Relaxed structures from a DFT study of Mn on Ir's site at the antiphase boundary on (110) in IrAl (Pm-3m)

They can include metastable forms and reference structures, such as a clean host or a free molecule. Learned potentials proposed many of the starting structures, and made any amorphous part.

A guest at one site (Al66Ir65Mn, net moment 3.8 μB), relaxed in r2SCAN:
132
Lattice="0 8.4674 0 -8.9811 0 0 -1.4968 0.7234 23.4705" pbc="T T T"
Ir -8.978 1.731 0.928
Ir -5.985 1.731 0.927
Ir -2.991 1.731 0.927
Al -7.481 3.848 0.935
Al -4.488 3.848 0.934
Al -1.493 3.848 0.934
Ir -8.978 5.965 0.928
Ir -5.984 5.966 0.928
Ir -2.991 5.965 0.927
Al -7.481 8.082 0.936
Al -4.487 8.082 0.937
Al -1.494 8.082 0.936
Ir -8.979 3.842 3.035
Ir -5.985 3.842 3.035
Ir -2.991 3.842 3.033
Ir -8.978 8.076 3.037
Ir -5.985 8.076 3.037
Ir -2.991 8.076 3.036
Al -7.482 1.725 3.059
Al -4.488 1.724 3.058
Al -1.494 1.724 3.058
Al -7.482 5.959 3.059
Al -4.488 5.959 3.057
Al -1.494 5.959 3.057
Ir -8.979 1.716 5.144
Ir -5.985 1.717 5.145
Ir -2.992 1.713 5.142
Ir -8.979 5.95 5.146
Ir -5.985 5.95 5.145
Ir -2.992 5.951 5.142
Al -7.482 3.831 5.177
Al -4.483 3.831 5.174
Al -1.5 3.831 5.174
Al -7.482 8.068 5.184
Al -4.49 8.066 5.182
Al -1.492 8.066 5.182
Ir -8.988 3.807 7.236
Ir -5.977 3.809 7.237
Ir -2.992 3.812 7.241
Ir -2.992 8.047 7.244
Al -7.482 1.699 7.33
Al -4.488 1.701 7.322
Al -1.495 1.701 7.322
Al -7.483 5.939 7.311
Al -4.484 5.936 7.318
Al -1.499 5.936 7.317
Ir -8.977 8.058 7.254
Ir -5.987 8.058 7.253
Ir -8.973 1.615 9.414
Ir -5.991 1.614 9.413
Ir -2.991 1.592 9.362
Al -7.483 3.782 9.355
Ir -8.98 5.833 9.354
Ir -5.987 5.832 9.354
Ir -2.993 5.804 9.372
Al -4.474 7.971 9.442
Al -1.509 7.971 9.442
Al -4.494 3.74 9.459
Al -1.49 3.741 9.459
Al -7.483 7.992 9.46
Al -2.988 0.463 11.648
Mn -7.478 2.479 11.602
Al -9.051 0.371 11.66
Al -5.907 0.37 11.66
Al -2.989 4.644 11.658
Al -8.988 4.708 11.655
Al -5.969 4.709 11.656
Ir -7.478 6.831 11.742
Ir -4.459 6.819 11.749
Ir -1.516 6.819 11.749
Ir -4.554 2.6 11.756
Ir -1.424 2.601 11.756
Al -8.985 2.495 13.809
Al -5.973 2.495 13.81
Al -2.989 2.49 13.774
Ir -7.479 4.574 13.819
Al -8.972 6.723 13.787
Al -5.986 6.723 13.788
Al -2.988 6.718 13.804
Ir -7.479 8.889 13.806
Ir -4.484 4.607 13.861
Ir -1.492 4.607 13.861
Ir -4.479 8.843 13.865
Ir -1.499 8.843 13.865
Al -8.97 4.597 15.916
Al -5.988 4.597 15.917
Al -2.989 4.595 15.924
Al -8.971 8.828 15.916
Al -5.987 8.828 15.916
Al -2.989 8.828 15.932
Ir -7.479 2.476 15.956
Ir -4.484 2.477 15.964
Ir -1.494 2.477 15.964
Ir -7.479 6.72 15.951
Ir -4.49 6.711 15.959
Ir -1.488 6.711 15.959
Al -8.977 2.47 18.047
Al -5.982 2.47 18.047
Al -8.975 6.704 18.046
Al -5.984 6.704 18.045
Al -2.989 6.703 18.046
Al -2.989 2.47 18.05
Ir -7.48 4.585 18.062
Ir -4.487 4.587 18.066
Ir -1.491 4.587 18.066
Ir -7.48 8.824 18.067
Ir -4.487 8.818 18.068
Ir -1.491 8.818 18.068
Ir -7.48 2.465 20.177
Ir -4.487 2.464 20.176
Ir -1.493 2.464 20.176
Al -8.977 4.581 20.167
Al -5.983 4.581 20.167
Al -2.99 4.581 20.166
Ir -7.48 6.697 20.173
Ir -4.487 6.697 20.175
Ir -1.492 6.697 20.175
Al -8.977 8.815 20.168
Al -5.984 8.815 20.168
Al -2.99 8.814 20.167
Al -8.978 2.459 22.288
Al -5.984 2.459 22.288
Al -2.99 2.459 22.287
Ir -7.481 4.577 22.287
Ir -4.487 4.576 22.286
Ir -1.493 4.576 22.286
Al -8.978 6.693 22.287
Al -5.984 6.693 22.287
Al -2.99 6.693 22.287
Ir -7.481 8.809 22.287
Ir -4.487 8.81 22.287
Ir -1.493 8.81 22.286

A guest at one site (Al66Ir65Mn), relaxed in r2SCAN:
132
Lattice="0 8.4674 0 -8.9811 0 0 -1.4968 0.7234 23.4705" pbc="T T T"
Ir -8.978 1.735 0.925
Ir -5.984 1.735 0.926
Ir -2.99 1.735 0.926
Al -7.481 3.851 0.934
Al -4.487 3.851 0.934
Al -1.493 3.851 0.934
Ir -8.978 5.969 0.925
Ir -5.984 5.969 0.926
Ir -2.99 5.969 0.925
Al -7.481 8.085 0.933
Al -4.487 8.085 0.933
Al -1.493 8.085 0.933
Ir -8.978 3.85 3.033
Ir -2.99 3.85 3.034
Ir -5.984 3.85 3.034
Ir -8.978 8.084 3.034
Ir -5.984 8.084 3.034
Ir -2.99 8.084 3.034
Al -7.481 1.732 3.058
Al -4.487 1.731 3.058
Al -1.494 1.731 3.058
Al -7.481 5.966 3.057
Al -4.487 5.966 3.057
Al -1.493 5.966 3.057
Ir -8.978 1.726 5.143
Ir -5.984 1.726 5.143
Ir -2.991 1.725 5.145
Ir -8.978 5.96 5.142
Ir -5.985 5.96 5.142
Ir -2.991 5.959 5.142
Al -7.481 3.841 5.183
Al -4.487 3.84 5.182
Al -1.494 3.84 5.182
Al -7.481 8.075 5.184
Al -4.487 8.075 5.185
Al -1.494 8.076 5.185
Ir -8.979 3.823 7.244
Ir -5.984 3.823 7.244
Ir -2.991 3.822 7.246
Ir -8.979 8.058 7.247
Ir -5.984 8.059 7.247
Al -7.481 1.711 7.326
Al -4.489 1.71 7.326
Al -1.492 1.71 7.326
Al -7.481 5.946 7.321
Al -4.485 5.946 7.316
Al -1.496 5.947 7.316
Ir -2.991 8.058 7.25
Ir -8.976 1.585 9.379
Ir -5.987 1.583 9.379
Ir -2.991 1.585 9.376
Al -7.482 3.752 9.448
Ir -8.991 5.821 9.363
Ir -5.973 5.821 9.363
Ir -2.991 5.819 9.367
Al -4.488 3.741 9.455
Al -1.495 3.741 9.456
Al -7.482 7.974 9.457
Al -4.494 7.982 9.468
Al -1.488 7.983 9.467
Al -6.027 0.449 11.715
Al -2.989 0.445 11.671
Al -8.931 0.45 11.716
Ir -7.48 2.603 11.732
Ir -4.487 2.604 11.737
Ir -1.492 2.604 11.738
Al -8.977 4.677 11.66
Al -5.982 4.677 11.66
Al -2.989 4.683 11.666
Ir -7.481 6.813 11.719
Ir -4.496 6.831 11.735
Ir -1.483 6.833 11.735
Al -8.938 2.425 13.794
Al -6.021 2.425 13.794
Al -2.99 2.481 13.788
Al -2.99 6.708 13.786
Al -8.94 6.76 13.789
Al -6.021 6.761 13.789
Mn -7.48 8.826 13.845
Ir -7.48 4.6 13.854
Ir -4.499 4.599 13.855
Ir -1.48 4.599 13.856
Ir -4.481 8.832 13.852
Ir -1.498 8.832 13.852
Al -8.972 4.584 15.92
Al -5.988 4.584 15.92
Al -2.99 4.584 15.912
Al -8.934 8.819 15.857
Al -6.027 8.819 15.856
Al -2.989 8.817 15.911
Ir -7.479 2.474 15.969
Ir -4.486 2.466 15.957
Ir -1.493 2.466 15.957
Ir -7.479 6.693 15.963
Ir -4.486 6.697 15.957
Ir -1.493 6.697 15.958
Al -8.975 2.46 18.037
Al -5.985 2.46 18.038
Al -2.99 2.457 18.034
Al -8.975 6.695 18.036
Al -5.985 6.695 18.036
Al -2.99 6.697 18.034
Ir -7.48 4.579 18.081
Ir -4.485 4.575 18.067
Ir -1.495 4.575 18.067
Ir -7.48 8.809 18.067
Ir -4.493 8.809 18.054
Ir -1.487 8.809 18.054
Al -2.99 8.809 20.148
Ir -7.481 2.456 20.179
Ir -4.487 2.457 20.173
Ir -1.493 2.457 20.173
Al -8.977 4.575 20.163
Al -5.983 4.575 20.163
Al -2.99 4.575 20.16
Ir -7.48 6.694 20.181
Ir -4.486 6.692 20.173
Ir -1.493 6.692 20.173
Al -8.977 8.809 20.157
Al -5.984 8.809 20.157
Al -8.978 2.457 22.283
Al -5.983 2.457 22.283
Al -2.99 2.457 22.281
Ir -7.481 4.575 22.288
Ir -4.487 4.575 22.285
Ir -1.493 4.575 22.285
Al -8.978 6.693 22.283
Al -5.983 6.693 22.283
Al -2.99 6.693 22.281
Ir -7.481 8.809 22.286
Ir -4.486 8.808 22.283
Ir -1.494 8.809 22.283

A guest at one site (Al66Ir65Mn), relaxed in r2SCAN:
132
Lattice="0 8.4674 0 -8.9811 0 0 -1.4968 0.7234 23.4705" pbc="T T T"
Ir -8.979 1.734 0.922
Ir -5.984 1.734 0.926
Ir -2.989 1.734 0.922
Al -7.481 3.849 0.931
Al -4.487 3.849 0.931
Al -1.493 3.849 0.93
Ir -8.978 5.967 0.925
Ir -5.984 5.967 0.928
Ir -2.99 5.968 0.925
Al -7.481 8.085 0.931
Al -4.487 8.085 0.931
Al -1.493 8.085 0.929
Ir -8.978 3.847 3.033
Ir -5.984 3.848 3.034
Ir -2.99 3.847 3.033
Ir -8.978 8.082 3.032
Ir -5.984 8.082 3.033
Ir -2.99 8.081 3.033
Al -7.481 1.73 3.054
Al -4.487 1.73 3.054
Al -1.494 1.73 3.054
Al -7.481 5.963 3.056
Al -4.487 5.963 3.056
Al -1.493 5.963 3.055
Ir -8.978 1.722 5.141
Ir -5.984 1.722 5.141
Ir -2.991 1.722 5.142
Ir -8.978 5.956 5.141
Ir -5.984 5.956 5.141
Ir -2.99 5.956 5.142
Al -7.481 3.838 5.182
Al -4.487 3.837 5.182
Al -1.494 3.837 5.182
Al -7.481 8.072 5.181
Al -4.487 8.072 5.181
Al -1.494 8.072 5.181
Ir -8.979 3.82 7.244
Ir -5.984 3.82 7.245
Ir -2.991 3.819 7.247
Ir -8.979 8.054 7.245
Ir -5.984 8.055 7.244
Ir -2.991 8.054 7.247
Al -7.481 1.708 7.318
Al -4.487 1.708 7.321
Al -1.494 1.708 7.321
Al -7.481 5.941 7.319
Al -4.486 5.941 7.318
Al -1.495 5.941 7.318
Ir -8.978 1.587 9.369
Ir -5.986 1.587 9.369
Ir -2.991 1.588 9.372
Ir -8.982 5.816 9.366
Ir -5.979 5.815 9.366
Ir -2.991 5.813 9.37
Al -7.482 7.975 9.449
Al -7.482 3.742 9.456
Al -4.489 3.736 9.465
Al -1.493 3.737 9.464
Al -4.488 7.977 9.454
Al -1.495 7.977 9.455
Al -8.972 0.447 11.663
Al -5.987 0.446 11.664
Al -2.989 0.453 11.669
Ir -7.479 2.6 11.737
Al -8.976 4.68 11.664
Al -5.983 4.68 11.665
Al -2.989 4.673 11.671
Ir -7.48 6.824 11.717
Ir -4.485 6.835 11.733
Ir -1.494 6.836 11.734
Ir -4.5 2.598 11.76
Ir -1.478 2.599 11.76
Al -2.989 2.483 13.803
Ir -7.48 4.616 13.841
Al -8.973 6.716 13.789
Al -5.987 6.716 13.788
Al -2.99 6.716 13.798
Ir -7.48 8.823 13.838
Al -8.934 2.481 13.853
Al -6.025 2.481 13.852
Ir -4.488 4.609 13.858
Ir -1.491 4.609 13.858
Ir -4.487 8.833 13.857
Ir -1.492 8.833 13.857
Al -8.933 4.531 15.924
Al -6.027 4.531 15.924
Al -2.99 4.593 15.924
Al -2.99 8.817 15.924
Al -8.932 8.88 15.922
Al -6.028 8.88 15.922
Mn -7.48 2.47 15.955
Ir -4.479 2.469 15.956
Ir -1.5 2.469 15.956
Ir -7.48 6.703 15.953
Ir -4.501 6.704 15.957
Ir -1.478 6.704 15.957
Al -8.932 2.463 17.978
Al -6.029 2.463 17.977
Al -2.99 2.462 18.033
Al -8.972 6.697 18.04
Al -5.988 6.697 18.04
Al -2.99 6.697 18.032
Ir -7.48 4.591 18.081
Ir -4.487 4.581 18.067
Ir -1.493 4.581 18.067
Ir -7.48 8.8 18.078
Ir -4.487 8.809 18.067
Ir -1.492 8.809 18.068
Ir -7.48 2.458 20.178
Ir -4.494 2.459 20.162
Ir -1.486 2.459 20.162
Al -8.975 4.576 20.157
Al -5.986 4.576 20.157
Al -2.99 4.573 20.153
Ir -7.481 6.694 20.193
Ir -4.485 6.692 20.177
Ir -1.496 6.692 20.177
Al -8.975 8.811 20.157
Al -5.986 8.811 20.157
Al -2.99 8.813 20.153
Al -8.977 2.458 22.275
Al -5.984 2.458 22.275
Al -2.99 2.458 22.266
Ir -7.481 4.573 22.291
Ir -4.486 4.574 22.284
Ir -1.494 4.574 22.284
Al -8.978 6.692 22.282
Al -5.983 6.692 22.282
Al -2.99 6.692 22.279
Ir -7.481 8.811 22.292
Ir -4.486 8.81 22.284
Ir -1.494 8.809 22.283

A guest at one site (Al66Ir65Mn), relaxed in r2SCAN:
132
Lattice="0 8.4674 0 -8.9811 0 0 -1.4968 0.7234 23.4705" pbc="T T T"
Ir -8.97 1.733 0.911
Ir -5.984 1.733 0.928
Ir -2.997 1.733 0.911
Al -7.478 3.849 0.925
Al -4.489 3.849 0.925
Al -1.493 3.846 0.92
Ir -8.98 5.967 0.928
Ir -5.984 5.967 0.944
Ir -2.987 5.967 0.928
Al -7.478 8.084 0.925
Al -4.489 8.084 0.925
Al -1.493 8.087 0.92
Al -7.481 1.729 3.045
Al -4.488 1.729 3.045
Al -1.494 1.729 3.035
Ir -8.978 3.846 3.031
Ir -5.984 3.845 3.039
Ir -2.99 3.846 3.031
Al -1.494 5.963 3.049
Ir -8.979 8.082 3.031
Ir -5.984 8.083 3.039
Ir -2.99 8.082 3.031
Al -7.481 5.963 3.051
Al -4.487 5.963 3.051
Ir -8.979 1.721 5.137
Ir -5.985 1.722 5.141
Ir -2.99 1.721 5.137
Ir -8.979 5.955 5.14
Ir -5.985 5.955 5.143
Ir -2.991 5.955 5.14
Al -7.481 3.836 5.175
Al -4.487 3.836 5.175
Al -1.494 3.836 5.174
Al -7.481 8.072 5.175
Al -4.487 8.072 5.175
Al -1.494 8.071 5.173
Ir -8.979 3.819 7.242
Ir -5.984 3.82 7.244
Ir -2.991 3.819 7.243
Ir -8.979 8.053 7.242
Ir -5.984 8.053 7.243
Ir -2.991 8.053 7.242
Al -7.481 1.707 7.312
Al -4.487 1.707 7.312
Al -1.494 1.707 7.312
Al -7.481 5.94 7.314
Al -4.487 5.94 7.314
Al -1.494 5.94 7.314
Ir -8.979 1.586 9.365
Ir -5.983 1.586 9.365
Ir -2.991 1.585 9.366
Al -7.482 3.741 9.45
Ir -8.979 5.819 9.366
Ir -5.984 5.819 9.366
Ir -2.991 5.819 9.367
Al -7.482 7.976 9.449
Al -4.488 7.975 9.45
Al -1.495 7.975 9.45
Al -4.488 3.74 9.451
Al -1.495 3.741 9.451
Al -8.977 0.45 11.659
Al -5.982 0.449 11.659
Al -2.989 0.449 11.661
Ir -7.48 2.601 11.737
Ir -4.485 2.602 11.742
Ir -1.494 2.602 11.742
Al -8.977 4.681 11.659
Al -5.982 4.68 11.659
Al -2.989 4.681 11.661
Ir -7.48 6.837 11.734
Ir -4.486 6.836 11.739
Ir -1.493 6.837 11.739
Al -8.977 2.483 13.798
Al -5.983 2.483 13.798
Al -2.989 2.483 13.808
Al -8.976 6.717 13.793
Al -5.984 6.717 13.793
Al -2.989 6.717 13.795
Ir -7.48 4.602 13.853
Ir -4.485 4.603 13.862
Ir -1.493 4.604 13.862
Ir -7.48 8.84 13.853
Ir -4.486 8.839 13.862
Ir -1.493 8.839 13.862
Al -8.974 4.587 15.932
Al -5.986 4.588 15.932
Al -2.989 4.583 15.937
Ir -7.48 6.703 15.941
Al -8.974 8.821 15.933
Al -5.986 8.821 15.933
Al -2.989 8.826 15.937
Ir -7.48 2.47 15.958
Ir -4.495 2.469 15.976
Ir -1.484 2.469 15.975
Ir -4.483 6.703 15.958
Ir -1.495 6.703 15.957
Al -8.972 6.696 18.049
Al -5.988 6.696 18.049
Al -8.932 2.462 18.114
Al -6.029 2.462 18.114
Al -2.99 2.463 18.06
Ir -7.481 4.591 18.051
Ir -4.488 4.582 18.067
Ir -1.492 4.582 18.067
Al -2.99 6.696 18.058
Ir -7.481 8.799 18.051
Ir -4.487 8.807 18.067
Ir -1.493 8.807 18.067
Mn -7.481 2.459 20.176
Ir -4.478 2.458 20.175
Ir -1.502 2.458 20.175
Al -8.932 4.516 20.167
Al -6.029 4.516 20.166
Al -2.99 4.58 20.166
Ir -7.481 6.692 20.175
Ir -4.502 6.692 20.175
Ir -1.478 6.692 20.175
Al -2.99 8.805 20.167
Al -8.931 8.87 20.166
Al -6.031 8.87 20.166
Al -8.932 2.458 22.217
Al -6.03 2.458 22.216
Al -2.99 2.458 22.272
Ir -7.48 4.588 22.302
Ir -4.487 4.578 22.287
Ir -1.493 4.579 22.287
Al -8.972 6.691 22.281
Al -5.989 6.691 22.281
Al -2.99 6.691 22.272
Ir -7.48 8.795 22.302
Ir -4.487 8.804 22.287
Ir -1.493 8.804 22.287

A guest at one site (Al66Ir65Mn), relaxed in r2SCAN:
132
Lattice="0 8.4674 0 -8.9811 0 0 -1.4968 0.7234 23.4705" pbc="T T T"
Ir -8.977 1.737 0.927
Ir -5.984 1.746 0.942
Ir -2.99 1.737 0.927
Al -7.476 3.849 0.93
Al -4.492 3.849 0.93
Al -1.493 3.849 0.922
Ir -8.977 5.962 0.927
Ir -5.984 5.953 0.942
Ir -2.991 5.962 0.926
Al -7.435 8.083 0.866
Al -4.533 8.083 0.866
Al -1.493 8.083 0.921
Al -7.478 1.728 3.046
Al -4.49 1.728 3.046
Al -1.494 1.724 3.042
Ir -8.981 3.847 3.036
Ir -2.987 3.847 3.036
Al -7.478 5.963 3.046
Al -4.49 5.963 3.047
Al -1.494 5.967 3.041
Ir -8.97 8.081 3.019
Ir -5.984 8.081 3.036
Ir -2.998 8.08 3.019
Ir -5.984 3.847 3.052
Ir -8.979 1.72 5.138
Ir -5.985 1.719 5.146
Ir -2.99 1.72 5.139
Ir -8.979 5.956 5.138
Ir -5.985 5.957 5.147
Ir -2.99 5.956 5.139
Al -7.481 3.837 5.174
Al -4.488 3.837 5.174
Al -1.494 3.837 5.171
Al -7.481 8.071 5.168
Al -4.488 8.071 5.168
Al -1.494 8.071 5.158
Ir -8.979 3.819 7.242
Ir -5.985 3.819 7.245
Ir -2.991 3.819 7.242
Ir -8.98 8.054 7.239
Ir -5.985 8.054 7.243
Ir -2.99 8.053 7.239
Al -7.481 1.706 7.311
Al -4.487 1.706 7.311
Al -1.494 1.706 7.309
Al -7.481 5.942 7.31
Al -4.487 5.942 7.31
Al -1.494 5.942 7.309
Ir -8.978 1.587 9.364
Ir -5.984 1.587 9.366
Ir -2.991 1.586 9.364
Al -7.482 3.742 9.446
Al -4.488 3.742 9.447
Al -1.495 3.742 9.446
Ir -8.979 5.821 9.363
Ir -5.985 5.821 9.364
Ir -2.991 5.82 9.364
Al -7.482 7.976 9.445
Al -4.488 7.975 9.445
Al -1.494 7.976 9.445
Al -8.977 0.449 11.656
Al -5.982 0.448 11.657
Al -2.989 0.449 11.657
Ir -7.48 2.604 11.737
Ir -4.486 2.603 11.738
Ir -1.493 2.604 11.738
Al -8.977 4.683 11.655
Al -5.982 4.682 11.655
Al -2.989 4.683 11.656
Ir -7.481 6.837 11.736
Ir -4.486 6.837 11.738
Ir -1.493 6.838 11.738
Al -8.977 2.482 13.792
Al -5.983 2.482 13.792
Al -2.989 2.483 13.793
Al -8.977 6.718 13.791
Al -5.983 6.718 13.791
Al -2.989 6.718 13.793
Ir -7.48 4.605 13.856
Ir -4.486 4.605 13.86
Ir -1.493 4.605 13.86
Ir -7.48 8.837 13.858
Ir -4.485 8.838 13.863
Ir -1.493 8.838 13.863
Al -8.976 4.587 15.928
Al -5.984 4.587 15.928
Al -2.989 4.587 15.93
Al -8.976 8.821 15.934
Al -5.984 8.821 15.934
Al -2.989 8.821 15.943
Ir -7.48 2.467 15.955
Ir -4.485 2.468 15.963
Ir -1.493 2.468 15.963
Ir -7.48 6.705 15.955
Ir -4.486 6.704 15.963
Ir -1.493 6.704 15.963
Ir -7.48 4.577 18.05
Al -8.974 2.462 18.055
Al -5.986 2.462 18.055
Al -2.99 2.458 18.06
Ir -4.484 4.578 18.066
Ir -1.496 4.578 18.066
Al -8.975 6.696 18.056
Al -5.986 6.696 18.056
Al -2.99 6.7 18.06
Ir -7.48 8.811 18.066
Ir -4.494 8.811 18.083
Ir -1.485 8.811 18.083
Ir -7.481 2.471 20.16
Ir -4.488 2.462 20.175
Ir -1.492 2.462 20.175
Al -8.972 4.575 20.171
Al -5.989 4.575 20.172
Al -2.99 4.575 20.18
Ir -7.481 6.678 20.16
Ir -4.487 6.687 20.175
Ir -1.493 6.687 20.175
Al -8.932 8.809 20.236
Al -6.029 8.809 20.235
Al -2.99 8.809 20.181
Al -8.931 2.397 22.286
Al -6.03 2.397 22.286
Al -2.99 2.461 22.286
Ir -7.481 4.574 22.286
Ir -4.502 4.574 22.286
Ir -1.479 4.574 22.286
Al -2.99 6.686 22.286
Al -8.931 6.751 22.286
Al -6.03 6.751 22.286
Mn -7.481 8.808 22.286
Ir -4.478 8.807 22.286
Ir -1.502 8.808 22.286
